Relaxed structures: Im-3m Nb(110) on Fm-3m CoSi2(111)

8 cells of Nb(110) on 5 of CoSi2(111), with [001] along [1-21]; the film is strained by +0.7% and −1.3% in the plane and +0.4% along its normal. The learned potential PET-MAD placed the film on the substrate, for up to three pairs of terminations. DFT then relaxed up to 6 Å on each side of the interface, with the rest of the substrate held and the rest of the film rigid, and the same atoms of each slab alone.

The strained slab of Im-3m Nb(110) alone (Nb40), relaxed in r2SCAN+rVV10:
40
Lattice="0 6.5009 0 -9.3832 -3.2504 0 0 0 22.4" pbc="T T F"
Nb -7.51 -0.243 6.618
Nb -2.818 -0.243 6.618
Nb -5.164 1.382 6.618
Nb -0.472 1.382 6.618
Nb -7.51 3.007 6.618
Nb -2.818 3.007 6.618
Nb -5.164 4.632 6.618
Nb -0.472 4.632 6.618
Nb -7.51 -1.865 8.851
Nb -5.164 -0.24 8.851
Nb -7.51 1.386 8.851
Nb -2.818 1.386 8.851
Nb -5.164 3.011 8.851
Nb -0.472 3.011 8.851
Nb -2.818 4.636 8.851
Nb -0.472 6.261 8.851
Nb -7.509 -0.238 11.198
Nb -2.817 -0.238 11.198
Nb -5.163 1.387 11.198
Nb -0.471 1.387 11.198
Nb -7.509 3.012 11.198
Nb -2.817 3.012 11.198
Nb -5.163 4.637 11.198
Nb -0.471 4.637 11.198
Nb -7.51 -1.865 13.548
Nb -5.164 -0.24 13.548
Nb -7.51 1.385 13.548
Nb -2.818 1.385 13.548
Nb -5.164 3.01 13.548
Nb -0.472 3.01 13.548
Nb -2.818 4.635 13.548
Nb -0.472 6.26 13.548
Nb -7.509 -0.245 15.782
Nb -2.818 -0.245 15.782
Nb -5.164 1.381 15.782
Nb -0.472 1.381 15.782
Nb -7.509 3.006 15.782
Nb -2.818 3.006 15.782
Nb -5.164 4.631 15.782
Nb -0.472 4.631 15.782
